Relaxed structures from a DFT study of the (-301) twin boundary in β-Ga2O3

They can include metastable forms and reference structures, such as a clean host or a free molecule. Learned potentials proposed many of the starting structures, and made any amorphous part.

One form of the boundary (72 Ga and 108 O atoms), relaxed in r2SCAN:
180
Lattice="3.0397 0 0 0 18.7617 0 0 0 33.9965" pbc="T T T"
O 2.28 14.083 0.006
O 2.28 7.161 0.414
Ga 2.28 10.699 0.37
Ga 2.28 5.363 0.743
O 0.76 16.364 0.801
Ga 2.28 1.743 0.951
O 0.76 9.497 1.093
O 2.28 18.7 1.288
Ga 2.28 15.18 1.607
O 0.76 2.452 1.721
O 2.28 11.798 2.001
Ga 0.76 17.814 2.138
O 0.76 14.276 2.399
O 2.28 4.781 2.53
Ga 0.76 12.482 2.79
Ga 0.76 8.956 2.879
O 2.28 16.64 2.965
O 0.76 7.121 3.066
Ga 0.76 3.574 3.295
O 0.76 0.231 3.626
O 2.28 9.614 3.689
Ga 2.28 6.23 3.85
O 2.28 2.716 4.119
Ga 2.28 0.899 4.391
O 0.76 11.892 4.587
O 0.76 5.031 4.717
Ga 2.28 16.109 4.773
O 2.28 14.274 5.079
Ga 2.28 10.705 5.345
O 2.28 7.343 5.399
O 0.76 16.79 5.557
Ga 0.76 13.419 5.945
O 2.28 0.374 6.113
O 0.76 9.717 6.113
Ga 0.76 7.883 6.256
Ga 0.76 4.634 6.513
O 2.28 12.206 6.766
Ga 0.76 18.287 6.966
O 2.28 3.803 7.206
O 0.76 6.329 7.389
O 0.76 14.61 7.455
O 2.28 17.4 7.95
O 0.76 1.327 8.108
Ga 2.28 15.553 8.149
Ga 2.28 2.24 8.443
Ga 2.28 11.621 8.555
Ga 2.28 6.173 8.85
O 0.76 10.708 8.891
O 2.28 8.019 9.048
O 0.76 5.229 9.543
O 0.76 15.709 9.61
O 2.28 13.184 9.792
Ga 0.76 8.906 10.032
O 2.28 2.826 10.232
Ga 0.76 14.015 10.485
Ga 0.76 17.263 10.742
O 0.76 0.336 10.885
O 2.28 9.755 10.886
Ga 0.76 4.039 11.053
O 0.76 7.409 11.441
O 2.28 16.724 11.6
Ga 2.28 1.324 11.654
O 2.28 4.893 11.919
Ga 2.28 6.728 12.225
O 0.76 14.412 12.281
O 0.76 2.511 12.412
Ga 2.28 10.279 12.607
O 2.28 12.096 12.879
Ga 2.28 15.611 13.148
O 2.28 0.233 13.31
O 0.76 9.612 13.372
Ga 0.76 12.955 13.703
O 0.76 16.502 13.932
O 2.28 7.259 14.033
Ga 0.76 18.337 14.119
Ga 0.76 3.101 14.208
O 2.28 14.162 14.468
O 0.76 4.896 14.599
Ga 0.76 8.433 14.86
O 2.28 2.417 14.997
O 0.76 11.833 15.277
Ga 2.28 5.799 15.391
O 2.28 9.319 15.71
O 0.76 0.117 15.906
Ga 2.28 11.124 16.047
O 0.76 6.984 16.198
Ga 2.28 14.744 16.255
Ga 2.28 1.318 16.628
O 2.28 16.542 16.585
O 2.28 4.702 16.992
O 0.76 14.059 17.005
O 0.76 2.22 17.412
Ga 0.76 17.444 17.369
Ga 0.76 4.018 17.742
O 2.28 11.778 17.799
Ga 0.76 7.638 17.949
O 2.28 18.645 18.091
O 0.76 9.443 18.287
Ga 0.76 12.962 18.605
O 2.28 6.929 18.719
O 0.76 16.345 18.999
Ga 2.28 10.329 19.136
O 2.28 13.866 19.398
O 0.76 4.6 19.528
Ga 2.28 15.661 19.788
Ga 2.28 0.425 19.878
O 0.76 11.502 19.964
O 2.28 2.26 20.065
Ga 2.28 5.807 20.293
O 2.28 9.15 20.624
O 0.76 18.529 20.687
Ga 0.76 3.151 20.848
O 0.76 6.665 21.118
Ga 0.76 8.482 21.39
O 2.28 16.25 21.585
O 2.28 4.349 21.715
Ga 0.76 12.033 21.772
O 0.76 13.869 22.077
Ga 0.76 17.437 22.343
O 0.76 2.038 22.397
O 2.28 11.353 22.555
Ga 2.28 14.723 22.943
O 0.76 9.007 23.111
O 2.28 18.426 23.111
Ga 2.28 1.498 23.254
Ga 2.28 4.747 23.511
O 0.76 15.936 23.764
Ga 2.28 9.856 23.964
O 0.76 5.578 24.204
O 2.28 3.052 24.387
O 2.28 13.533 24.453
O 0.76 10.743 24.948
O 2.28 8.054 25.106
Ga 0.76 12.589 25.147
Ga 0.76 7.14 25.441
Ga 0.76 16.521 25.553
Ga 0.76 3.208 25.848
O 2.28 17.435 25.889
O 0.76 1.362 26.047
O 2.28 4.152 26.541
O 2.28 12.433 26.608
O 0.76 14.959 26.791
Ga 2.28 0.475 27.031
O 0.76 6.555 27.231
Ga 2.28 14.128 27.483
Ga 2.28 10.879 27.741
O 2.28 9.045 27.883
O 0.76 18.388 27.884
Ga 2.28 5.342 28.052
O 2.28 1.972 28.44
O 0.76 11.419 28.598
Ga 0.76 8.057 28.652
O 0.76 4.488 28.918
Ga 0.76 2.652 29.223
O 2.28 13.73 29.28
O 2.28 6.87 29.41
Ga 0.76 17.863 29.605
O 0.76 16.046 29.877
Ga 0.76 12.532 30.146
O 0.76 9.148 30.308
O 2.28 18.531 30.37
Ga 2.28 15.188 30.702
O 2.28 11.641 30.93
O 0.76 2.121 31.031
Ga 2.28 9.806 31.117
Ga 2.28 6.28 31.206
O 0.76 13.981 31.467
O 2.28 4.485 31.597
Ga 2.28 0.948 31.859
O 0.76 6.964 31.996
O 2.28 16.31 32.275
Ga 0.76 3.582 32.389
O 0.76 0.062 32.708
O 2.28 9.264 32.904
Ga 0.76 17.019 33.046
O 2.28 2.397 33.196
Ga 0.76 13.399 33.253
Ga 0.76 8.063 33.626
O 0.76 11.601 33.583
O 0.76 4.678 33.99

One form of the boundary (68 Ga and 102 O atoms), relaxed in r2SCAN:
170
Lattice="3.0397 0 0 0 18.7617 0 -0.9966 5.5978 32.694" pbc="T T T"
Ga 1.515 11.176 0.042
O 1.533 5.762 0.12
Ga 1.527 2.236 0.409
O 3.026 15.333 0.408
O 0.005 8.275 0.746
Ga 0.014 4.86 0.954
O 1.515 17.656 1.13
O 0.006 1.376 1.265
O 1.536 3.692 1.746
O 1.516 10.618 1.843
Ga -0.006 18.39 1.837
Ga -0.021 14.699 2.168
Ga 0.002 9.37 2.424
O 0.018 5.987 2.49
O -0.027 12.919 2.657
O 1.499 15.38 2.93
O 1.523 8.431 3.108
Ga 1.538 6.611 3.303
Ga 1.496 11.988 3.413
Ga 1.547 3.082 3.509
O -0.008 17.699 3.606
O 1.537 1.256 3.832
O 0.011 10.776 4.136
O 0.028 3.749 4.284
Ga 1.499 16.552 4.473
Ga 0.013 19.224 4.773
O 1.56 6.052 5.017
O 1.465 13.009 5.116
O -0.023 15.667 5.26
Ga -0.058 13.876 5.72
Ga 0.04 5.022 5.805
Ga 0.079 10.008 5.842
O 1.495 18.147 5.789
O 1.598 8.939 5.888
O 0.028 1.67 6.192
O 1.558 4.149 6.702
Ga 1.55 2.394 6.925
Ga 1.574 7.416 6.986
O 0.054 6.456 7.104
O -0.142 13.817 7.545
O 0.137 10.612 7.608
Ga 1.432 18.256 7.648
O -0.088 17.535 8.405
O 1.535 20.005 8.364
O 1.669 8.228 8.677
Ga 1.72 10.098 8.836
Ga 1.386 13.706 8.758
O 1.338 15.457 9.477
O -0.096 13.078 9.852
Ga -0.181 16.373 9.93
O 0.243 5.974 9.988
Ga 1.764 6.965 10.061
O 0.231 10.296 10.099
Ga 1.771 20.409 10.157
O 1.775 3.448 10.36
O 0.251 19.555 10.763
Ga 0.246 4.4 11.219
O 2.081 17.175 11.431
O 1.767 8.261 11.461
Ga 0.247 9.31 11.652
Ga 0.16 13.018 11.663
O 1.762 5.346 12.077
O 0.287 14.828 12.142
O 1.684 12.218 12.361
Ga 0.199 18.483 12.355
O 0.236 3.021 12.708
Ga 1.825 15.762 12.917
O 1.73 19.323 13.138
O 0.215 10.034 13.372
Ga 1.755 2.398 13.495
O 0.356 16.973 13.656
Ga 1.755 5.923 13.788
Ga 1.733 11.248 14.083
O 1.73 7.718 14.189
O 1.796 14.624 14.504
O 0.236 5.267 14.583
Ga 0.21 8.636 14.914
O 0.221 12.168 14.859
O 1.778 2.946 15.277
Ga 0.274 13.953 15.289
Ga 0.333 17.552 15.449
O 1.74 9.878 15.606
O 0.284 19.355 15.753
Ga 0.244 4.12 16.097
O 1.851 16.813 16.164
O 0.193 7.546 16.53
Ga 1.799 20.239 16.597
O 1.759 5.004 16.941
O 0.303 14.481 17.088
Ga 1.71 6.807 17.245
Ga 1.769 10.406 17.405
O 0.265 21.414 17.417
O 1.822 12.191 17.835
Ga 1.833 15.723 17.78
O 1.807 19.093 18.111
O 0.247 9.736 18.19
O 0.313 16.642 18.505
Ga 0.31 13.111 18.611
Ga 0.288 18.436 18.906
O 1.687 7.387 19.038
Ga 0.288 21.961 19.199
O 1.828 14.326 19.322
O 0.313 5.037 19.556
Ga 0.218 8.597 19.777
O 1.807 21.339 19.986
Ga 1.844 5.876 20.339
O 0.359 12.142 20.333
O 1.756 9.531 20.552
O 0.281 19.013 20.617
Ga 1.883 11.342 21.031
Ga 1.796 15.049 21.042
O 0.276 16.099 21.233
O -0.038 7.185 21.263
Ga 1.797 19.96 21.475
O 1.792 4.805 21.931
O 0.268 20.912 22.334
Ga 0.272 3.951 22.537
O 1.812 14.063 22.595
Ga 0.279 17.394 22.633
O 1.8 18.385 22.706
Ga 2.224 7.986 22.764
O 2.139 11.282 22.842
O 0.705 8.902 23.217
Ga 0.657 10.653 23.936
Ga 0.323 14.261 23.858
O 0.374 16.132 24.017
O 0.508 4.355 24.33
O 2.131 6.824 24.289
Ga 0.612 6.103 25.046
O 2.185 10.542 25.149
O 1.906 13.748 25.086
O 1.989 17.904 25.59
Ga 0.469 16.944 25.708
Ga 0.493 21.966 25.769
O 0.485 20.211 25.992
O 2.015 22.69 26.502
O 0.445 15.421 26.806
O 0.548 6.212 26.905
Ga 1.964 14.351 26.852
Ga 2.003 19.337 26.889
Ga 2.101 10.483 26.974
O 2.066 8.693 27.434
O 0.578 11.351 27.578
O 0.484 18.308 27.677
Ga 2.03 5.136 27.921
Ga 0.544 7.808 28.221
O 2.016 20.61 28.41
O 2.032 13.583 28.558
O 0.506 23.104 28.862
O 2.052 6.66 29.088
Ga 0.496 21.277 29.185
Ga 0.547 12.372 29.281
Ga 0.505 17.748 29.391
O 0.52 15.929 29.586
O 0.544 8.98 29.765
O 2.07 11.441 30.037
O 2.025 18.373 30.204
Ga 2.041 14.99 30.27
Ga 2.064 9.66 30.526
Ga 2.049 5.97 30.857
O 0.528 13.741 30.851
O 0.508 20.667 30.949
O 2.037 22.983 31.429
O 0.529 6.703 31.564
Ga 2.029 19.5 31.74
O 2.038 16.085 31.948
O -0.982 9.027 32.286
Ga 0.516 22.123 32.285
O 0.51 18.598 32.574
Ga 0.528 13.183 32.652

One form of the boundary (68 Ga and 102 O atoms), relaxed in r2SCAN:
170
Lattice="3.0397 0 0 0 18.7617 0 -1.2969 -1.6291 32.2541" pbc="T T T"
O 0.014 15.308 0.035
Ga 1.48 7.563 0.119
O 1.456 5.774 0.574
Ga 1.515 2.28 0.715
O 3 8.255 0.888
O 1.544 17.616 0.888
Ga 2.982 4.88 1.386
O 0 1.353 1.496
O 1.509 10.564 1.649
Ga 0.026 18.303 1.659
Ga 0.023 14.672 1.784
O 1.549 3.659 2.143
O 0.008 12.878 2.061
Ga -0.051 9.392 2.457
O 1.545 15.39 2.543
O 2.892 6.032 2.952
Ga 1.518 12.054 2.978
O 1.456 8.492 3.294
O 0.067 17.765 3.436
Ga 1.367 6.706 3.697
O -0.038 10.876 3.799
Ga 1.706 3.132 3.971
Ga 1.568 16.551 4.041
O 1.656 1.343 4.512
O 1.531 13.119 4.512
O 0.19 3.966 4.553
O 0.036 15.67 4.971
Ga 0.117 0.267 5.128
Ga 0.025 13.777 5.488
O 1.205 6.407 5.587
Ga -0.095 10.619 5.63
O 1.605 17.786 5.651
O 1.424 9.598 6
Ga 0.282 4.788 6.397
O 1.78 3.698 6.585
Ga 1.343 7.896 6.721
O -0.018 12.096 6.711
O 1.576 14.377 6.72
Ga 1.638 16.237 6.812
O 0.16 1.126 6.977
Ga 1.681 2.05 7.404
O -0.18 7.839 7.709
O 0.112 16.662 7.846
Ga 1.629 12.803 8.023
O 0.194 5.319 8.254
O 0.115 13.491 8.907
O 1.659 2.806 9.121
Ga 0.139 3.908 9.435
Ga 0.072 7.071 9.485
O 1.633 11.372 9.551
Ga 0.111 17.199 9.58
O 1.631 18.194 9.942
O 0.137 8.842 10.143
O 1.605 6.402 10.308
Ga 0.115 12.379 10.44
O 0.112 15.774 10.741
Ga 1.652 9.8 10.797
O 0.111 4.259 11.25
O 1.634 13.279 11.389
Ga 1.632 15.053 11.56
Ga 1.63 0.111 11.745
O 0.113 10.957 11.742
O 1.628 1.897 11.912
Ga 1.625 5.487 12.017
O 0.11 18.074 12.361
O 1.64 8.765 12.494
Ga 0.109 2.853 12.689
O 0.107 6.321 12.841
Ga 0.119 8.128 13.249
O 1.631 15.796 13.272
O 1.63 4.003 13.425
Ga 0.11 11.652 13.455
O 0.111 13.458 13.911
Ga 0.111 16.972 14.018
O 0.11 1.641 14.238
O 1.63 11.027 14.286
Ga 1.631 14.325 14.697
O 1.63 17.938 14.744
Ga 1.63 0.993 15.047
O 0.113 8.7 15.042
Ga 1.631 4.599 15.211
O 0.112 15.577 15.438
O 1.631 6.382 15.573
Ga 1.631 9.87 15.821
O 0.111 3.854 15.932
O 1.631 13.278 16.322
Ga 0.111 7.263 16.433
O 0.111 10.751 16.681
O 1.631 1.555 16.816
Ga 0.111 12.533 17.043
O 1.63 8.433 17.212
Ga 0.113 16.14 17.207
O 0.112 -0.805 17.51
Ga 0.112 2.808 17.557
O 0.113 6.105 17.968
O 1.633 15.492 18.016
Ga 1.632 0.161 18.236
O 1.632 3.675 18.344
Ga 1.633 5.48 18.8
O 0.113 13.13 18.83
O 0.112 1.337 18.982
Ga 1.624 9.004 19.005
O 1.636 10.812 19.413
Ga 1.634 14.28 19.566
O 0.103 8.368 19.76
O 1.632 -0.942 19.893
Ga 0.118 11.645 20.237
O 0.114 15.236 20.342
O 1.629 6.176 20.512
Ga 0.112 17.022 20.509
Ga 0.111 2.079 20.695
O 0.109 3.854 20.865
O 1.632 12.874 21.004
O 1.631 1.359 21.513
Ga 0.091 7.333 21.458
Ga 1.628 4.753 21.814
O 0.138 10.73 21.946
O 1.606 8.291 22.111
O 0.112 -1.062 22.312
Ga 1.632 -0.067 22.675
O 0.109 5.761 22.703
Ga 1.671 10.061 22.77
Ga 1.603 13.224 22.819
O 0.084 14.327 23.133
O 1.628 3.642 23.347
O 1.549 11.813 24
Ga 0.114 4.329 24.231
O 1.631 0.471 24.408
O 1.923 9.293 24.545
Ga 0.061 15.083 24.85
O 1.583 16.006 25.277
Ga 0.105 0.895 25.442
O 0.167 2.756 25.534
O 1.761 5.036 25.543
Ga 0.399 9.237 25.533
O -0.037 13.435 25.669
Ga 1.461 12.345 25.857
O 0.319 7.534 26.254
O 0.138 -0.653 26.603
Ga 1.838 6.514 26.624
O 0.538 10.725 26.667
Ga 1.718 3.356 26.766
Ga 1.626 16.865 27.126
O 1.706 1.463 27.283
O 0.212 4.014 27.742
O 1.553 13.167 27.701
O 0.087 15.79 27.742
Ga 0.175 0.582 28.213
Ga 0.037 14 28.284
O 1.78 6.256 28.455
Ga 0.376 10.427 28.557
O 1.676 -0.632 28.818
O 0.286 8.64 28.961
Ga 0.224 5.079 29.276
O -1.149 11.101 29.302
O 0.198 1.743 29.711
Ga 1.794 7.741 29.797
O 0.194 13.474 30.112
O 1.735 4.254 30.193
Ga 1.72 2.46 30.47
Ga 1.717 -1.17 30.596
O 0.234 6.569 30.605
O 1.742 15.779 30.758
Ga -1.24 12.253 30.868
O 0.198 -0.483 31.366
O -1.257 8.877 31.367
Ga 0.228 14.853 31.54
O 0.287 11.359 31.68
Ga 0.263 9.569 32.135
O 1.729 1.825 32.22

The cleaved cell (72 Ga and 108 O atoms), relaxed in r2SCAN:
180
Lattice="3.0397 0 0 0 18.7617 0 0 0 46.9965" pbc="T T F"
O 0.76 10.579 6.852
O 0.76 5.081 7.121
O 2.28 7.834 7.253
Ga 2.28 5.983 7.496
Ga 2.28 11.339 7.527
O 0.76 15.81 7.537
Ga 0.76 8.783 8.003
O 2.28 13.127 7.956
O 2.28 2.76 8.299
Ga 0.76 14.25 8.385
Ga 0.76 17.2 8.714
Ga 0.76 3.751 8.78
O 0.76 0.301 8.865
O 2.28 9.929 8.874
O 2.28 5.194 9.356
O 0.76 7.543 9.523
Ga 2.28 1.28 9.564
O 2.28 16.813 9.691
Ga 2.28 6.796 10.293
O 0.76 14.45 10.275
O 0.76 2.588 10.434
Ga 2.28 10.31 10.705
O 2.28 12.107 10.87
Ga 2.28 15.654 11.147
O 2.28 0.309 11.331
O 0.76 9.562 11.357
Ga 0.76 13.035 11.662
O 0.76 16.512 12.003
O 2.28 7.265 12.068
Ga 0.76 18.354 12.089
Ga 0.76 3.078 12.205
O 0.76 4.922 12.537
O 2.28 14.169 12.465
Ga 0.76 8.45 12.923
O 2.28 2.477 13.06
O 0.76 11.837 13.224
Ga 2.28 5.776 13.403
O 2.28 9.363 13.691
O 0.76 0.13 13.907
Ga 2.28 11.183 14.033
O 0.76 6.992 14.215
Ga 2.28 14.763 14.243
Ga 2.28 1.315 14.63
O 2.28 16.546 14.612
O 2.28 4.709 14.997
O 0.76 14.058 14.989
O 0.76 2.214 15.446
Ga 0.76 17.458 15.362
Ga 0.76 4.006 15.753
O 2.28 11.79 15.789
Ga 0.76 7.633 15.98
O 2.28 18.65 16.099
O 0.76 9.444 16.276
Ga 0.76 12.986 16.601
O 2.28 6.922 16.733
O 0.76 16.357 17.007
Ga 2.28 10.341 17.126
O 2.28 13.878 17.396
O 0.76 4.602 17.535
Ga 2.28 15.676 17.787
Ga 2.28 0.429 17.879
O 0.76 11.511 17.95
O 2.28 2.264 18.08
Ga 2.28 5.802 18.311
O 2.28 9.154 18.611
O 0.76 18.54 18.698
Ga 0.76 3.149 18.857
O 0.76 6.672 19.122
Ga 0.76 8.491 19.383
O 2.28 16.258 19.589
O 2.28 4.355 19.725
Ga 0.76 12.043 19.762
O 0.76 13.876 20.072
Ga 0.76 17.445 20.346
O 0.76 2.047 20.411
O 2.28 11.357 20.54
Ga 2.28 14.731 20.939
O 0.76 9.015 21.103
O 2.28 18.43 21.122
Ga 2.28 1.502 21.263
Ga 2.28 4.75 21.522
O 0.76 15.942 21.766
Ga 2.28 9.862 21.957
O 0.76 5.581 22.212
O 2.28 3.056 22.398
O 2.28 13.536 22.445
O 0.76 10.749 22.938
O 2.28 8.06 23.099
Ga 0.76 12.595 23.14
Ga 0.76 7.149 23.443
Ga 0.76 16.53 23.553
Ga 0.76 3.214 23.857
O 2.28 17.441 23.897
O 0.76 1.368 24.059
O 2.28 4.156 24.552
O 2.28 12.437 24.598
O 0.76 14.962 24.785
Ga 2.28 0.482 25.039
O 0.76 6.561 25.23
Ga 2.28 14.13 25.474
Ga 2.28 10.882 25.733
O 2.28 9.049 25.875
O 0.76 18.396 25.894
Ga 2.28 5.351 26.058
O 2.28 1.976 26.456
O 0.76 11.428 26.585
Ga 0.76 8.064 26.651
O 0.76 4.496 26.925
Ga 0.76 2.662 27.234
O 2.28 13.736 27.271
O 2.28 6.877 27.407
Ga 0.76 17.872 27.613
O 0.76 16.053 27.875
Ga 0.76 12.53 28.14
O 0.76 9.159 28.299
O 2.28 18.535 28.386
Ga 2.28 15.183 28.686
O 2.28 11.644 28.916
O 0.76 2.13 29.047
Ga 2.28 9.809 29.117
Ga 2.28 6.295 29.209
O 0.76 13.983 29.461
O 2.28 4.497 29.601
Ga 2.28 0.96 29.87
O 0.76 6.976 29.99
O 2.28 16.302 30.264
Ga 0.76 3.605 30.396
O 0.76 0.063 30.72
O 2.28 9.269 30.897
Ga 0.76 17.014 31.017
O 2.28 2.409 31.208
Ga 0.76 13.386 31.244
Ga 0.76 8.077 31.634
O 0.76 11.595 31.551
O 0.76 4.677 32.008
O 2.28 14.09 31.999
O 2.28 7.165 32.384
Ga 2.28 10.696 32.366
Ga 2.28 5.382 32.754
O 0.76 16.373 32.782
Ga 2.28 1.802 32.964
O 0.76 9.511 33.09
O 2.28 18.744 33.305
Ga 2.28 15.157 33.593
O 0.76 2.456 33.772
O 2.28 11.858 33.936
Ga 0.76 17.831 34.074
O 2.28 4.788 34.532
O 0.76 14.302 34.46
Ga 0.76 12.458 34.792
Ga 0.76 8.974 34.908
O 2.28 16.646 34.928
O 0.76 7.131 34.993
Ga 0.76 3.654 35.335
O 0.76 0.181 35.64
O 2.28 9.69 35.665
Ga 2.28 6.273 35.849
O 2.28 2.726 36.126
Ga 2.28 0.93 36.292
O 0.76 11.969 36.562
O 0.76 5.069 36.722
Ga 2.28 16.176 36.704
O 2.28 7.432 37.306
Ga 2.28 10.661 37.432
O 0.76 16.924 37.474
O 2.28 14.575 37.64
O 2.28 0.548 38.123
O 0.76 9.681 38.132
Ga 0.76 13.132 38.217
Ga 0.76 7.819 38.282
Ga 0.76 4.869 38.612
O 2.28 12.141 38.697
O 2.28 3.747 39.041
Ga 0.76 18.164 38.993
Ga 2.28 1.958 39.47
O 0.76 6.43 39.46
Ga 2.28 15.364 39.501
O 2.28 17.215 39.743
O 0.76 14.462 39.875
O 0.76 1.198 40.145
